Relaxed surfaces of Si7Be2S16 (I-42m)

Miller indices refer to the conventional cell with roughly a = 5.2 Å, c = 42.5 Å. A slab's termination, or an adsorbate's site, needn't be the most stable one. Unless it was free, the lattice is the bulk crystal's, which may come from another functional.

A (100) slab (8 Be, 64 S and 28 Si atoms), relaxed in r2SCAN with the first 34 atoms held:
100
Lattice="5.1546 0 0 0 42.525 0 0 0 23.9772" pbc="T T F"
Be 0 10.631 10.7
Si 2.577 12.964 10.7
Si 2.577 15.717 10.7
Si 2.577 18.49 10.7
Si 2.577 21.263 10.7
Si 2.577 24.035 10.7
Si 2.577 26.808 10.7
Si 2.577 29.561 10.7
Be 0 31.894 10.7
S 1.427 14.338 11.85
S 3.722 17.104 11.844
S 1.433 19.876 11.845
S 3.722 22.649 11.845
S 1.433 25.421 11.844
S 3.727 28.188 11.85
S 1.263 9.481 12.015
S 3.84 11.782 11.963
S 1.315 30.743 11.963
S 3.892 33.044 12.015
S 4.01 1.386 12.133
S 1.144 4.159 12.133
S 4.005 6.925 12.127
S 1.15 35.6 12.127
S 4.01 38.366 12.133
S 1.145 41.139 12.133
Si 0 0 13.277
Si 0 2.772 13.277
Si 0 5.546 13.277
Si 0 8.299 13.277
Be 2.577 10.631 13.277
Be 2.577 31.894 13.277
Si 0 34.226 13.277
Si 0 36.979 13.277
Si 0 39.753 13.277
S 4.055 1.391 6.49
S 1.099 41.134 6.49
S 1.046 4.221 6.575
S 4.109 38.304 6.575
S 4.096 7.064 6.763
S 1.059 35.461 6.763
S 1.406 9.565 6.958
S 3.749 32.96 6.958
Si 0 0 7.675
Si 5.122 2.778 7.71
Si 0.033 39.747 7.71
Si 5.129 5.553 7.856
Si 0.026 36.972 7.856
Si 0.131 8.308 8.015
Si 5.023 34.217 8.015
Be 2.368 10.262 8.554
Be 2.787 32.263 8.554
S 1.109 1.385 8.859
S 3.969 4.107 8.917
S 1.186 38.418 8.917
S 4.046 41.14 8.859
S 1.12 6.787 9.161
S 4.035 35.738 9.161
S 4.002 9.424 9.417
S 1.153 33.101 9.417
S 1.297 11.777 9.46
S 3.68 14.324 9.499
S 1.477 17.1 9.512
S 3.681 19.876 9.515
S 1.474 22.649 9.515
S 3.677 25.425 9.512
S 1.475 28.201 9.499
S 3.858 30.748 9.46
S 1.103 1.387 14.462
S 4.054 4.162 14.465
S 1.103 6.938 14.478
S 3.874 9.486 14.517
S 1.281 33.039 14.517
S 4.052 35.587 14.478
S 1.1 38.363 14.465
S 4.051 41.138 14.462
S 1.424 11.839 14.56
S 3.73 30.686 14.56
S 3.697 14.476 14.816
S 1.457 28.049 14.816
S 1.391 17.156 15.06
S 3.686 19.877 15.118
S 1.468 22.648 15.118
S 3.763 25.369 15.06
Be 4.945 11 15.423
Be 0.209 31.525 15.423
Si 2.709 12.954 15.962
Si 2.446 29.571 15.962
Si 2.552 15.709 16.121
Si 2.603 26.816 16.121
Si 2.544 18.485 16.267
Si 2.577 21.263 16.303
Si 2.61 24.04 16.267
S 3.983 11.697 17.019
S 1.171 30.828 17.019
S 1.518 14.199 17.214
S 3.636 28.326 17.214
S 3.623 17.041 17.402
S 1.532 25.484 17.402
S 1.478 19.871 17.488
S 3.676 22.654 17.488

A (101) slab (4 Be, 32 S and 14 Si atoms), relaxed in r2SCAN with the first 18 atoms held:
50
Lattice="5.1546 0 0 -2.5773 21.4181 0 0 0 23.6258" pbc="T T F"
Si 0 4.885 9.922
S -1.433 16.532 9.89
S 1.433 19.284 10.224
Si 0 7.618 10.253
Be 2.577 9.934 10.534
S 1.145 0.618 10.558
S 4.01 3.37 10.891
S 1.15 6.116 11.229
S 3.892 8.64 11.649
S 1.315 10.918 11.977
S -1.427 13.441 12.397
S 1.433 16.187 12.735
Be 0 9.624 13.092
S -1.433 18.939 13.068
S 4.01 0.273 13.402
Si 2.577 11.939 13.373
S 1.144 3.026 13.736
Si 2.577 14.672 13.704
S 1.173 11.484 6.967
S -1.544 14.03 7.208
S 1.49 16.836 7.55
S -1.466 19.576 7.905
S 4.052 0.903 8.234
Si 2.429 12.573 8.214
Be 0.216 10.562 8.45
S 1.101 3.66 8.571
Si 2.57 15.304 8.565
S 4.052 6.413 8.898
Si 2.586 18.052 8.907
S 1.282 8.946 9.163
Si 2.576 20.799 9.243
S 3.736 11.277 9.419
Si 0.002 2.132 9.575
S 1.408 13.855 9.598
S 3.985 5.703 14.028
Si 2.58 17.425 14.051
S 1.159 8.281 14.207
Si 2.576 20.176 14.382
S 3.859 10.611 14.462
Si 0.009 1.506 14.719
S 1.474 13.144 14.728
Si -0.007 4.253 15.06
S -1.477 15.897 15.055
Be 2.793 8.995 15.176
Si -0.148 6.984 15.412
S 1.474 18.654 15.391
S -1.466 21.399 15.721
S 4.067 2.721 16.076
S 1.033 5.528 16.418
S 3.75 8.074 16.659

A (110) slab (6 Be, 48 S and 21 Si atoms), relaxed in r2SCAN with the first 29 atoms held:
75
Lattice="7.2897 0 0 -3.6449 21.2625 0 0 0 24.6546" pbc="T T F"
Be -1.822 10.631 10.505
Be 1.822 10.631 10.505
S 0 11.782 10.542
S 3.645 11.782 10.468
S 3.645 1.386 10.708
S 3.645 6.925 10.701
S 0 17.104 10.709
Si 3.645 0 12.327
Si 3.645 2.772 12.327
S 2.027 4.159 12.327
S 5.263 4.159 12.327
Si 3.645 5.546 12.327
Si 3.645 8.299 12.327
S 1.859 9.481 12.327
S 5.431 9.481 12.327
Si 0 12.964 12.327
S -1.626 14.338 12.327
S 1.626 14.338 12.327
Si 0 15.717 12.327
Si 0 18.49 12.327
S -1.619 19.876 12.327
S 1.619 19.876 12.327
S 3.645 1.386 13.946
S 0 17.104 13.946
S 3.645 6.925 13.954
Be -1.822 10.631 14.15
Be 1.822 10.631 14.15
S 0 11.782 14.113
S 3.645 11.782 14.186
S -0.001 1.284 6.675
S 3.644 16.956 6.804
S -0.001 6.989 6.936
S 3.643 11.551 6.907
Be 3.644 9.971 8.076
Si 0 2.671 8.285
S 1.621 4.068 8.278
S 5.668 4.068 8.278
S -2.024 19.786 8.31
S 2.023 19.786 8.311
Si 3.644 21.163 8.308
Si 0 5.436 8.424
Si 3.644 18.391 8.372
Si 3.644 12.85 8.542
S -2.021 14.248 8.504
S 2.02 14.248 8.504
Si 3.644 15.619 8.473
Si 0 8.168 8.691
S 1.718 9.463 8.794
S 5.573 9.466 8.792
S 0 1.307 9.916
S 3.644 17.074 10.041
S 0 6.654 10.177
S 0 6.654 14.478
S 3.644 17.074 14.613
S 0 1.307 14.739
S 1.718 9.463 15.86
S 5.573 9.466 15.862
Si 0 8.168 15.964
Si 3.644 12.85 16.112
Si 0 5.436 16.23
S -2.021 14.248 16.151
S 2.02 14.248 16.15
Si 3.644 15.619 16.181
Si 3.644 18.391 16.283
S -2.024 19.786 16.344
S 2.023 19.786 16.344
Si 3.644 21.163 16.347
Si 0 2.671 16.369
S 1.621 4.068 16.376
S 5.668 4.068 16.377
Be 3.644 9.971 16.578
S -0.001 6.989 17.719
S 3.643 11.551 17.748
S 3.644 16.956 17.85
S -0.001 1.284 17.979
